Relaxed structures: P4/mmm FePt(001) on F-43m GaSb(100)

5 cells of FePt(001) on 2 of GaSb(100), with [2-10] along [001]; the film is strained by +0.2% and +0.2% in the plane and −0.2% along its normal. The learned potential PET-MAD placed the film on the substrate, for up to three pairs of terminations. DFT then relaxed up to 6 Å on each side of the interface, with the rest of the substrate held and the rest of the film rigid, and the same atoms of each slab alone.

The interface (20 Fe, 16 Ga, 20 Pt and 16 Sb atoms), relaxed in r2SCAN+rVV10:
72
Lattice="4.3202 4.3202 0 -4.3202 4.3202 0 0 0 50.4" pbc="T T F"
Ga -4.312 4.32 7.167
Sb -1.821 4.32 7.283
Sb 1.836 4.323 7.287
Ga -2.161 2.16 8.892
Ga 2.159 2.159 8.89
Sb 0 2.151 10.464
Sb -0.001 6.491 10.463
Ga 0 0 11.982
Ga 0 4.32 11.982
Sb -2.16 4.32 13.51
Sb 2.16 4.32 13.51
Ga -2.16 2.16 15.037
Ga 2.16 2.16 15.037
Sb 0 2.16 16.565
Sb 0 6.48 16.565
Ga 0 0 18.092
Ga 0 4.32 18.092
Sb -2.16 4.32 19.62
Sb 2.16 4.32 19.62
Ga -2.16 2.16 21.147
Ga 2.16 2.16 21.147
Sb 0 2.16 22.674
Sb 0 6.48 22.674
Ga 0 0 24.202
Ga 0 4.32 24.202
Sb 2.109 3.98 25.766
Sb -2.089 4.769 25.768
Ga 1.996 6.552 26.268
Sb -0.805 1.861 28.482
Ga 1.878 3.566 28.541
Sb 0.41 7.194 28.463
Ga -0.804 4.705 28.641
Fe -2.193 3.608 30.419
Fe 3.79 4.49 30.437
Fe 1.327 5.392 30.376
Fe -1.379 6.366 30.42
Fe 0.454 2.896 30.463
Pt -0.473 4.564 32.222
Pt -3.065 5.404 32.167
Pt -1.328 1.958 32.278
Pt 2.121 3.694 32.321
Pt 0.397 7.131 32.253
Fe 0.388 2.809 34.109
Fe -2.201 3.711 34.097
Fe 3.889 4.559 34.112
Fe 1.237 5.427 34.117
Fe -1.346 6.257 34.107
Pt -1.337 1.962 35.961
Pt 2.119 3.69 35.961
Pt -0.473 4.554 35.961
Pt -3.065 5.418 35.961
Pt 0.391 7.146 35.961
Fe 0.391 2.825 37.812
Fe -2.201 3.69 37.812
Fe 3.847 4.554 37.812
Fe 1.255 5.418 37.812
Fe -1.337 6.282 37.812
Pt -1.337 1.962 39.663
Pt 2.119 3.69 39.663
Pt -0.473 4.554 39.663
Pt -3.065 5.418 39.663
Pt 0.391 7.146 39.663
Fe 0.391 2.825 41.513
Fe -2.201 3.69 41.513
Fe 3.847 4.554 41.513
Fe 1.255 5.418 41.513
Fe -1.337 6.282 41.513
Pt -1.337 1.962 43.364
Pt 2.119 3.69 43.364
Pt -0.473 4.554 43.364
Pt -3.065 5.418 43.364
Pt 0.391 7.146 43.364

The strained slab of P4/mmm FePt(001) alone (20 Fe and 20 Pt atoms), relaxed in r2SCAN+rVV10:
40
Lattice="4.3202 4.3202 0 -4.3202 4.3202 0 0 0 26.88" pbc="T T F"
Fe 0.343 2.873 6.994
Fe -2.249 3.737 6.994
Fe 3.8 4.601 6.994
Fe 1.207 5.465 6.994
Fe -1.385 6.329 6.994
Pt -1.385 2.009 8.804
Pt 2.071 3.737 8.804
Pt -0.521 4.601 8.804
Pt -3.113 5.465 8.804
Pt 0.343 7.194 8.804
Fe 0.343 2.873 10.668
Fe -2.249 3.738 10.668
Fe 3.799 4.601 10.668
Fe 1.207 5.466 10.668
Fe -1.385 6.33 10.668
Pt -1.385 2.01 12.515
Pt 2.071 3.738 12.515
Pt -0.521 4.602 12.515
Pt -3.113 5.466 12.515
Pt 0.343 7.194 12.515
Fe 0.343 2.873 14.365
Fe -2.249 3.738 14.365
Fe 3.799 4.602 14.365
Fe 1.207 5.466 14.365
Fe -1.385 6.33 14.365
Pt -1.385 2.01 16.216
Pt 2.071 3.738 16.216
Pt -0.521 4.602 16.216
Pt -3.113 5.466 16.216
Pt 0.343 7.194 16.216
Fe 0.343 2.873 18.067
Fe -2.249 3.738 18.067
Fe 3.799 4.602 18.067
Fe 1.207 5.466 18.067
Fe -1.385 6.33 18.067
Pt -1.385 2.01 19.918
Pt 2.071 3.738 19.918
Pt -0.521 4.602 19.918
Pt -3.113 5.466 19.918
Pt 0.343 7.194 19.918

The interface (20 Fe, 16 Ga, 20 Pt and 16 Sb atoms), relaxed in r2SCAN+rVV10:
72
Lattice="4.3202 4.3202 0 -4.3202 4.3202 0 0 0 51.2" pbc="T T F"
Sb 2.071 4.321 6.691
Ga 2.164 2.728 8.676
Ga 2.168 5.904 8.678
Sb 0.003 2.159 10.099
Sb 0.004 6.491 10.095
Ga -0.023 4.326 11.64
Ga -4.298 4.324 11.651
Sb -2.16 4.32 13.18
Sb 2.16 4.32 13.18
Ga -2.16 2.16 14.707
Ga 2.16 2.16 14.707
Sb 0 2.16 16.235
Sb 0 6.48 16.235
Ga 0 0 17.762
Ga 0 4.32 17.762
Sb -2.16 4.32 19.289
Sb 2.16 4.32 19.289
Ga -2.16 2.16 20.817
Ga 2.16 2.16 20.817
Sb 0 2.16 22.344
Sb 0 6.48 22.344
Ga 0 0 23.872
Ga 0 4.32 23.872
Sb -2.16 4.32 25.399
Sb 2.16 4.32 25.399
Ga -2.102 6.433 26.934
Ga 2.104 6.527 26.934
Sb 0.001 2.16 28.398
Sb 0.001 6.48 28.576
Ga 0.786 4.172 30.019
Ga 3.537 4.467 30.018
Sb -2.158 4.319 30.346
Fe 1.27 1.858 32.045
Fe -1.266 2.46 32.044
Fe 2.162 4.319 32.056
Fe -0.351 5.229 32.106
Fe 0.354 7.729 32.106
Pt -0.432 0.863 33.901
Pt 0.436 3.455 33.901
Pt -2.158 4.319 33.868
Pt 1.304 6.053 33.911
Pt -1.299 6.905 33.911
Fe 1.292 1.712 35.755
Fe -1.287 2.605 35.755
Fe 2.162 4.319 35.756
Fe -0.433 5.183 35.755
Fe 0.437 7.775 35.755
Pt -0.43 0.863 37.605
Pt 0.435 3.455 37.605
Pt -2.158 4.319 37.605
Pt 1.298 6.047 37.605
Pt -1.294 6.911 37.605
Fe 1.299 1.727 39.456
Fe -1.294 2.591 39.456
Fe 2.163 4.319 39.456
Fe -0.43 5.183 39.456
Fe 0.434 7.775 39.456
Pt -0.43 0.863 41.307
Pt 0.435 3.455 41.307
Pt -2.158 4.319 41.307
Pt 1.298 6.047 41.307
Pt -1.294 6.911 41.307
Fe 1.299 1.727 43.157
Fe -1.294 2.591 43.157
Fe 2.163 4.319 43.157
Fe -0.43 5.183 43.157
Fe 0.434 7.775 43.157
Pt -0.43 0.863 45.008
Pt 0.435 3.455 45.008
Pt -2.158 4.319 45.008
Pt 1.298 6.047 45.008
Pt -1.294 6.911 45.008

The interface (20 Fe, 16 Ga, 20 Pt and 16 Sb atoms), relaxed in r2SCAN+rVV10:
72
Lattice="4.3202 4.3202 0 -4.3202 4.3202 0 0 0 51.84" pbc="T T F"
Sb 2.071 4.321 6.697
Ga 2.164 2.728 8.682
Ga 2.168 5.904 8.685
Sb 0.003 2.159 10.106
Sb 0.004 6.491 10.102
Ga -0.023 4.326 11.646
Ga -4.298 4.324 11.657
Sb -2.16 4.32 13.186
Sb 2.16 4.32 13.186
Ga -2.16 2.16 14.713
Ga 2.16 2.16 14.713
Sb 0 2.16 16.241
Sb 0 6.48 16.241
Ga 0 0 17.768
Ga 0 4.32 17.768
Sb -2.16 4.32 19.296
Sb 2.16 4.32 19.296
Ga -2.16 2.16 20.823
Ga 2.16 2.16 20.823
Sb 0 2.16 22.351
Sb 0 6.48 22.351
Ga 0 0 23.878
Ga 0 4.32 23.878
Sb -2.16 4.32 25.405
Sb 2.16 4.32 25.405
Ga -2.103 6.457 26.92
Ga 2.129 6.509 26.954
Sb 0.025 2.07 28.44
Sb -0.009 6.331 28.55
Ga 3.794 4.212 30.003
Sb -1.922 4.511 30.321
Ga 0.922 3.655 30.442
Pt -0.946 2.781 32.136
Pt 2.527 4.551 32.122
Pt -0.065 5.418 32.123
Pt 1.648 1.93 32.2
Pt -3.561 3.641 32.233
Fe -0.095 1.065 33.984
Fe 0.756 3.691 33.975
Fe -1.758 4.511 33.996
Fe 1.672 6.234 33.984
Fe -0.982 7.117 33.997
Pt 1.642 1.928 35.823
Pt -0.944 2.794 35.833
Pt -3.537 3.658 35.817
Pt 2.507 4.519 35.839
Pt -0.08 5.392 35.833
Fe -0.083 1.065 37.679
Fe 0.781 3.657 37.679
Fe -1.811 4.521 37.679
Fe 1.645 6.249 37.679
Fe -0.947 7.113 37.679
Pt 1.645 1.929 39.53
Pt -0.947 2.793 39.53
Pt -3.539 3.657 39.53
Pt 2.51 4.521 39.53
Pt -0.083 5.385 39.53
Fe -0.083 1.065 41.38
Fe 0.781 3.657 41.38
Fe -1.811 4.521 41.38
Fe 1.645 6.249 41.38
Fe -0.947 7.113 41.38
Pt 1.645 1.929 43.231
Pt -0.947 2.793 43.231
Pt -3.539 3.657 43.231
Pt 2.51 4.521 43.231
Pt -0.083 5.385 43.231
Fe -0.083 1.065 45.082
Fe 0.781 3.657 45.082
Fe -1.811 4.521 45.082
Fe 1.645 6.249 45.082
Fe -0.947 7.113 45.082

The strained slab of P4/mmm FePt(001) alone (20 Fe and 20 Pt atoms), relaxed in r2SCAN+rVV10:
40
Lattice="4.3202 4.3202 0 -4.3202 4.3202 0 0 0 26.88" pbc="T T F"
Pt 1.634 1.901 7.036
Pt -0.958 2.765 7.036
Pt -3.55 3.63 7.036
Pt 2.498 4.494 7.036
Pt -0.094 5.357 7.036
Fe -0.094 1.037 8.794
Fe 0.77 3.629 8.794
Fe -1.822 4.493 8.794
Fe 1.634 6.221 8.794
Fe -0.958 7.086 8.794
Pt 1.635 1.901 10.677
Pt -0.958 2.765 10.677
Pt -3.55 3.629 10.677
Pt 2.498 4.493 10.677
Pt -0.094 5.357 10.677
Fe -0.094 1.037 12.515
Fe 0.771 3.629 12.515
Fe -1.822 4.493 12.515
Fe 1.635 6.221 12.515
Fe -0.958 7.085 12.515
Pt 1.635 1.901 14.365
Pt -0.958 2.765 14.365
Pt -3.55 3.629 14.365
Pt 2.499 4.493 14.365
Pt -0.094 5.357 14.365
Fe -0.094 1.037 16.216
Fe 0.771 3.629 16.216
Fe -1.822 4.493 16.216
Fe 1.635 6.221 16.216
Fe -0.958 7.085 16.216
Pt 1.635 1.901 18.067
Pt -0.958 2.765 18.067
Pt -3.55 3.629 18.067
Pt 2.499 4.493 18.067
Pt -0.094 5.357 18.067
Fe -0.094 1.037 19.918
Fe 0.771 3.629 19.918
Fe -1.822 4.493 19.918
Fe 1.635 6.221 19.918
Fe -0.958 7.085 19.918
